Relaxed structures: Pm-3m ScAl3(110) on C2/m AlWO4(20-1)

3 cells of ScAl3(110) on 2 of AlWO4(20-1), with [1-10] along [010]; the film is strained by +3.0% and −1.0% in the plane and −0.3% along its normal. The learned potential PET-MAD placed the film on the substrate, for up to three pairs of terminations. DFT then relaxed up to 6 Å on each side of the interface, with the rest of the substrate held and the rest of the film rigid, and the same atoms of each slab alone.

The interface (64 Al, 112 O, 12 Sc and 28 W atoms), relaxed in r2SCAN+rVV10:
216
Lattice="5.7096 0 0 0 12.6005 0 0 0 48" pbc="T T F"
O 0.003 0.028 7.139
O 2.857 6.328 7.139
O -0.001 6.24 7.389
O 2.854 12.54 7.389
O 1.408 1.936 8.514
O 4.301 1.933 8.514
O 1.464 4.305 8.509
O 4.245 4.303 8.509
W 1.528 6.264 8.532
W 4.185 6.264 8.528
O 1.446 8.233 8.514
O 4.263 8.236 8.514
O 1.391 10.604 8.509
O 4.318 10.605 8.509
W 1.33 12.564 8.528
W 4.383 12.565 8.532
Al 0 3.148 8.715
Al 2.855 9.448 8.715
Al 2.855 3.077 8.875
Al 0 9.378 8.875
O 0 6.297 9.885
O 2.855 12.597 9.885
O 2.853 6.253 10.01
O 5.708 12.553 10.01
O 5.707 3.159 10.487
O 2.853 9.459 10.487
O 2.856 3.108 10.659
O 0.001 9.408 10.659
Al 2.854 0.025 11.811
Al 5.709 6.325 11.811
O 1.387 1.226 11.903
O 4.321 1.225 11.903
O 1.399 5.04 11.906
O 4.31 5.04 11.907
O 1.466 7.525 11.903
O 4.242 7.527 11.903
O 1.456 11.34 11.907
O 4.254 11.34 11.906
W 1.299 3.134 11.974
W 4.411 3.133 11.973
Al 2.854 6.242 12.016
W 1.556 9.433 11.973
W 4.154 9.434 11.974
Al 5.709 12.543 12.016
O 2.855 3.146 13.252
O 0 9.446 13.252
O 0 3.112 13.441
O 2.855 9.412 13.441
O 2.855 0.006 13.742
O 0 6.307 13.742
O 2.855 6.273 13.931
O 0 12.573 13.931
Al 2.855 3.166 15.125
Al 0 9.466 15.125
O 1.448 1.886 15.234
O 4.261 1.886 15.234
O 1.407 4.386 15.224
O 4.303 4.386 15.224
W 1.302 6.286 15.229
W 4.407 6.286 15.229
O 1.407 8.186 15.234
O 4.303 8.186 15.234
O 1.448 10.686 15.224
O 4.261 10.686 15.224
W 1.552 12.586 15.229
W 4.157 12.586 15.229
Al 0 3.106 15.333
Al 2.855 9.406 15.333
O 0 -0.001 16.527
O 2.855 6.3 16.527
O 0 6.266 16.716
O 2.855 12.566 16.716
O 2.855 3.16 17.017
O 0 9.46 17.017
O 0 3.126 17.206
O 2.855 9.426 17.206
Al 0 0.02 18.401
Al 2.855 6.32 18.401
O 1.448 1.239 18.499
O 4.261 1.239 18.499
W 1.552 3.14 18.504
W 4.157 3.14 18.504
O 1.448 5.04 18.509
O 4.261 5.04 18.509
O 1.407 7.54 18.499
O 4.303 7.54 18.499
W 1.302 9.44 18.504
W 4.407 9.44 18.504
O 1.407 11.34 18.509
O 4.303 11.34 18.509
Al 0 6.26 18.608
Al 2.855 12.56 18.608
O 0 3.153 19.803
O 2.855 9.453 19.803
O 2.855 3.119 19.991
O 0 9.419 19.991
O 0 0.014 20.293
O 2.855 6.314 20.293
O 0 6.28 20.481
O 2.855 12.58 20.481
Al 0 3.173 21.676
Al 2.855 9.473 21.676
O 1.407 1.893 21.785
O 4.303 1.893 21.785
O 1.448 4.393 21.775
O 4.261 4.393 21.775
W 1.552 6.293 21.779
W 4.157 6.293 21.779
O 1.448 8.194 21.785
O 4.261 8.194 21.785
O 1.407 10.693 21.775
O 4.303 10.693 21.775
W 1.302 12.593 21.779
W 4.407 12.593 21.779
Al 2.855 3.113 21.884
Al 0 9.413 21.884
O 2.855 0.006 23.078
O 0 6.307 23.078
O 2.855 6.273 23.267
O 0 12.573 23.267
O 0 3.167 23.568
O 2.855 9.467 23.568
O 2.855 3.133 23.756
O 0 9.433 23.756
Al 2.849 0.032 24.931
Al 0.006 6.327 24.931
O 1.403 1.247 25.048
W 1.562 9.446 25.044
O 4.303 1.246 25.084
W 1.29 3.145 25.05
W 4.418 3.145 25.06
O 1.407 5.044 25.061
O 4.305 5.045 25.095
O 1.45 7.545 25.053
O 4.262 7.544 25.085
W 4.148 9.446 25.052
O 1.45 11.346 25.065
O 4.258 11.349 25.099
Al 2.85 6.261 25.169
Al 0.005 12.565 25.17
O 2.826 3.158 26.398
O 0.023 9.466 26.384
O 0.037 3.125 26.594
O 2.825 9.414 26.566
O 2.809 0.043 26.826
O 0.043 6.307 26.827
O 0.036 0.006 27.061
O 2.819 6.271 27.06
Al 2.867 3.193 28.188
Al 5.707 9.498 28.188
W 4.476 6.308 28.325
W 4.088 12.591 28.322
Al 5.66 3.109 28.4
W 1.239 6.299 28.357
Al 2.872 9.398 28.356
W 1.617 12.598 28.36
O 4.229 1.933 28.479
O 4.282 4.367 28.47
O 4.339 8.272 28.493
O 4.258 10.628 28.485
O 1.384 8.262 28.671
O 1.46 10.633 28.671
O 1.465 1.971 28.795
O 1.424 4.323 28.785
O 2.947 6.507 29.796
O 5.63 12.406 29.805
O 5.593 6.456 30.01
O 2.986 12.428 30.003
Sc 1.495 3.135 30.997
Al 4.234 7.061 31.129
Sc 1.462 7.326 31.149
Al 4.366 11.849 31.127
Sc 1.431 11.558 31.151
Al 4.378 3.143 31.311
Al 2.919 9.443 32.433
Al 0.029 9.437 32.476
Al 2.884 5.147 32.643
Al 0.088 1.133 32.659
Al 2.877 1.136 32.676
Al 0.094 5.149 32.679
Sc 4.327 7.329 33.939
Sc 4.337 11.552 33.934
Al 1.474 7.381 34.031
Al 1.481 11.501 34.032
Al 1.487 3.143 34.074
Sc 4.343 3.142 34.178
Al 0.056 9.441 35.413
Al 2.902 9.441 35.41
Al 0.078 1.015 35.453
Al 2.897 1.019 35.46
Al 0.071 5.263 35.461
Al 2.891 5.266 35.451
Sc 1.484 3.14 36.934
Al 4.341 3.142 36.91
Sc 1.484 7.34 36.934
Al 4.341 7.342 36.91
Sc 1.484 11.54 36.934
Al 4.341 11.542 36.91
Al 0.065 1.041 38.365
Al 2.903 1.041 38.367
Al 0.065 5.241 38.365
Al 2.903 5.241 38.367
Al 0.065 9.441 38.365
Al 2.903 9.441 38.367
Sc 4.338 3.141 39.745
Sc 4.338 7.341 39.745
Sc 4.338 11.541 39.745
Al 1.484 3.143 40.019
Al 1.484 7.343 40.019
Al 1.484 11.543 40.019
Al 0.104 1.044 41.158
Al 2.865 1.045 41.156
Al 0.104 5.244 41.158
Al 2.865 5.245 41.156
Al 0.104 9.444 41.158
Al 2.865 9.445 41.156

The strained slab of Pm-3m ScAl3(110) alone (36 Al and 12 Sc atoms), relaxed in r2SCAN+rVV10:
48
Lattice="5.7096 0 0 0 12.6005 0 0 0 23.04" pbc="T T F"
Sc 1.477 3.134 6.527
Al 4.332 3.135 6.533
Sc 1.477 7.334 6.527
Al 4.332 7.335 6.533
Sc 1.477 11.535 6.527
Al 4.332 11.535 6.533
Al 0.041 1.034 7.899
Al 2.913 1.034 7.9
Al 0.04 5.234 7.899
Al 2.913 5.234 7.9
Al 0.041 9.434 7.899
Al 2.913 9.434 7.9
Al 1.477 3.134 9.4
Sc 4.332 3.134 9.434
Al 1.477 7.334 9.399
Sc 4.332 7.334 9.434
Al 1.477 11.534 9.399
Sc 4.332 11.534 9.434
Al 0.068 1.034 10.801
Al 2.887 1.034 10.802
Al 0.068 5.234 10.801
Al 2.887 5.234 10.802
Al 0.068 9.434 10.801
Al 2.887 9.434 10.802
Sc 1.477 3.133 12.296
Al 4.334 3.135 12.273
Sc 1.477 7.333 12.296
Al 4.334 7.335 12.273
Sc 1.477 11.533 12.296
Al 4.334 11.535 12.273
Al 0.058 1.034 13.727
Al 2.896 1.034 13.73
Al 0.058 5.234 13.727
Al 2.896 5.234 13.73
Al 0.058 9.434 13.727
Al 2.896 9.434 13.73
Sc 4.331 3.133 15.108
Sc 4.331 7.333 15.108
Sc 4.331 11.534 15.108
Al 1.477 3.136 15.381
Al 1.477 7.336 15.381
Al 1.477 11.536 15.381
Al 0.097 1.036 16.521
Al 2.859 1.037 16.519
Al 0.097 5.236 16.521
Al 2.859 5.237 16.519
Al 0.097 9.436 16.521
Al 2.859 9.438 16.519

The interface (64 Al, 112 O, 12 Sc and 28 W atoms), relaxed in r2SCAN+rVV10:
216
Lattice="5.7096 0 0 0 12.6005 0 0 0 48" pbc="T T F"
O 0.003 0.028 6.731
O 2.857 6.328 6.731
O -0.001 6.24 6.981
O 2.854 12.54 6.981
O 1.408 1.936 8.107
O 4.301 1.933 8.106
O 1.464 4.305 8.101
O 4.245 4.303 8.101
W 1.528 6.264 8.124
W 4.185 6.264 8.12
O 1.446 8.233 8.106
O 4.263 8.236 8.107
O 1.391 10.604 8.101
O 4.318 10.605 8.101
W 1.33 12.564 8.12
W 4.383 12.565 8.124
Al 0 3.148 8.307
Al 2.855 9.448 8.307
Al 2.855 3.077 8.467
Al 0 9.378 8.467
O 0 6.297 9.477
O 2.855 12.597 9.477
O 2.853 6.253 9.602
O 5.708 12.553 9.602
O 5.707 3.159 10.079
O 2.853 9.459 10.079
O 2.856 3.108 10.252
O 0.001 9.408 10.252
Al 2.854 0.025 11.403
Al 5.709 6.325 11.403
O 1.387 1.226 11.495
O 4.321 1.225 11.495
O 1.399 5.04 11.498
O 4.31 5.04 11.499
O 1.466 7.525 11.495
O 4.242 7.527 11.495
O 1.456 11.34 11.499
O 4.254 11.34 11.498
W 1.299 3.134 11.566
W 4.411 3.133 11.565
Al 2.854 6.242 11.608
W 1.556 9.433 11.565
W 4.154 9.434 11.566
Al 5.709 12.543 11.608
O 2.855 3.146 12.844
O 0 9.446 12.844
O 0 3.112 13.033
O 2.855 9.412 13.033
O 2.855 0.006 13.334
O 0 6.307 13.334
O 2.855 6.273 13.523
O 0 12.573 13.523
Al 2.855 3.166 14.717
Al 0 9.466 14.717
O 1.448 1.886 14.826
O 4.261 1.886 14.826
O 1.407 4.386 14.816
O 4.303 4.386 14.816
W 1.302 6.286 14.821
W 4.407 6.286 14.821
O 1.407 8.186 14.826
O 4.303 8.186 14.826
O 1.448 10.686 14.816
O 4.261 10.686 14.816
W 1.552 12.586 14.821
W 4.157 12.586 14.821
Al 0 3.106 14.925
Al 2.855 9.406 14.925
O 0 -0.001 16.119
O 2.855 6.3 16.119
O 0 6.266 16.308
O 2.855 12.566 16.308
O 2.855 3.16 16.609
O 0 9.46 16.609
O 0 3.126 16.798
O 2.855 9.426 16.798
Al 0 0.02 17.992
Al 2.855 6.32 17.992
O 1.448 1.239 18.091
O 4.261 1.239 18.091
W 1.552 3.14 18.096
W 4.157 3.14 18.096
O 1.448 5.04 18.101
O 4.261 5.04 18.101
O 1.407 7.54 18.091
O 4.303 7.54 18.091
W 1.302 9.44 18.096
W 4.407 9.44 18.096
O 1.407 11.34 18.101
O 4.303 11.34 18.101
Al 0 6.26 18.2
Al 2.855 12.56 18.2
O 0 3.153 19.395
O 2.855 9.453 19.395
O 2.855 3.119 19.583
O 0 9.419 19.583
O 0 0.014 19.885
O 2.855 6.314 19.885
O 0 6.28 20.073
O 2.855 12.58 20.073
Al 0 3.173 21.268
Al 2.855 9.473 21.268
O 1.407 1.893 21.377
O 4.303 1.893 21.377
O 1.448 4.393 21.367
O 4.261 4.393 21.367
W 1.552 6.293 21.372
W 4.157 6.293 21.372
O 1.448 8.194 21.377
O 4.261 8.194 21.377
O 1.407 10.693 21.367
O 4.303 10.693 21.367
W 1.302 12.593 21.372
W 4.407 12.593 21.372
Al 2.855 3.113 21.476
Al 0 9.413 21.476
O 2.855 0.006 22.67
O 0 6.307 22.67
O 2.855 6.273 22.858
O 0 12.573 22.858
O 0 3.167 23.16
O 2.855 9.467 23.16
O 2.855 3.133 23.348
O 0 9.433 23.348
Al 2.855 0.033 24.566
W 1.296 3.148 24.642
W 4.413 3.148 24.642
Al 0 6.33 24.565
W 1.556 9.449 24.627
W 4.154 9.449 24.627
O 1.406 1.248 24.667
O 4.304 1.248 24.668
O 1.406 5.047 24.68
O 4.303 5.047 24.681
O 1.449 7.548 24.663
O 4.26 7.547 24.663
O 1.449 11.347 24.677
O 4.26 11.348 24.678
Al 2.854 6.265 24.798
Al 0 12.57 24.797
O 0 9.469 25.931
O 2.854 3.164 25.97
O 2.855 9.41 26.114
O 0 3.117 26.151
O 2.854 0.029 26.476
O 0 6.317 26.477
O 0.002 0.001 26.693
O 2.852 6.28 26.694
Al 5.708 9.494 27.733
Al 2.852 3.189 27.78
Al 5.708 3.106 27.948
Al 2.855 9.4 27.897
W 1.259 6.311 28.003
W 4.446 6.306 28.004
W 1.596 12.587 28.003
W 4.117 12.592 28.003
O 1.408 4.356 28.144
O 4.3 4.353 28.143
O 1.381 8.265 28.075
O 4.328 8.267 28.077
O 1.454 10.635 28.064
O 4.254 10.634 28.066
O 1.464 1.944 28.153
O 4.242 1.947 28.151
O 2.862 6.449 29.334
O 5.703 12.475 29.335
O 5.7 6.426 29.572
O 2.865 12.443 29.569
Al 2.836 7.118 31.024
Al 0.021 11.779 31.016
Al 0.009 7.21 31.191
Al 2.849 11.679 31.194
Al 2.9 3.144 31.394
Al 5.679 3.141 31.39
Al 4.285 9.445 32.046
Al 4.295 1.036 32.513
Al 4.277 5.252 32.512
Sc 1.429 9.444 32.534
Sc 1.433 1.061 32.792
Sc 1.429 5.226 32.791
Al 2.864 7.354 34.043
Al 5.705 11.533 34.044
Al 2.877 3.145 34.144
Al 5.688 3.142 34.138
Al 0.015 7.353 34.071
Al 2.843 11.534 34.07
Sc 4.283 9.443 35.446
Sc 4.284 1.018 35.527
Sc 4.282 5.269 35.527
Al 1.428 9.443 35.474
Al 1.428 1.017 35.562
Al 1.428 5.269 35.562
Al 2.859 3.143 36.993
Al 5.706 3.143 36.995
Al 2.859 7.343 36.993
Al 5.706 7.344 36.995
Al 2.859 11.543 36.993
Al 5.706 11.544 36.995
Sc 1.426 1.043 38.368
Al 4.284 1.046 38.43
Sc 1.426 5.243 38.368
Al 4.284 5.247 38.43
Sc 1.426 9.444 38.368
Al 4.284 9.447 38.43
Al 0.013 3.145 39.925
Al 2.849 3.146 39.924
Al 0.013 7.345 39.925
Al 2.849 7.346 39.924
Al 0.013 11.545 39.925
Al 2.849 11.546 39.924
Al 1.431 1.045 41.269
Sc 4.283 1.045 41.304
Al 1.431 5.246 41.269
Sc 4.283 5.245 41.304
Al 1.431 9.446 41.269
Sc 4.283 9.446 41.304

The strained slab of Pm-3m ScAl3(110) alone (36 Al and 12 Sc atoms), relaxed in r2SCAN+rVV10:
48
Lattice="5.7096 0 0 0 12.6005 0 0 0 23.04" pbc="T T F"
Al 2.881 3.14 6.527
Al 5.679 3.14 6.529
Al 2.881 7.34 6.528
Al 5.68 7.34 6.528
Al 2.881 11.541 6.527
Al 5.68 11.54 6.528
Al 4.281 1.04 7.626
Al 4.281 5.24 7.625
Al 4.281 9.44 7.625
Sc 1.426 1.039 7.916
Sc 1.426 5.239 7.916
Sc 1.427 9.44 7.916
Al 2.868 3.139 9.303
Al 5.696 3.139 9.302
Al 2.868 7.34 9.303
Al 5.696 7.34 9.302
Al 2.868 11.54 9.303
Al 5.696 11.54 9.302
Al 1.427 1.038 10.741
Sc 4.282 1.039 10.738
Al 1.427 5.239 10.741
Sc 4.282 5.239 10.738
Al 1.427 9.439 10.741
Sc 4.282 9.439 10.738
Al 2.859 3.138 12.212
Al 5.706 3.139 12.213
Al 2.859 7.338 12.212
Al 5.706 7.339 12.213
Al 2.859 11.538 12.212
Al 5.706 11.539 12.213
Sc 1.426 1.038 13.586
Al 4.283 1.042 13.649
Sc 1.426 5.239 13.586
Al 4.283 5.242 13.649
Sc 1.426 9.439 13.586
Al 4.283 9.442 13.649
Al 0.013 3.14 15.144
Al 2.848 3.141 15.143
Al 0.013 7.34 15.144
Al 2.848 7.341 15.143
Al 0.013 11.54 15.144
Al 2.848 11.541 15.143
Al 1.431 1.041 16.488
Sc 4.283 1.041 16.523
Al 1.431 5.241 16.488
Sc 4.283 5.241 16.523
Al 1.431 9.441 16.488
Sc 4.283 9.441 16.523
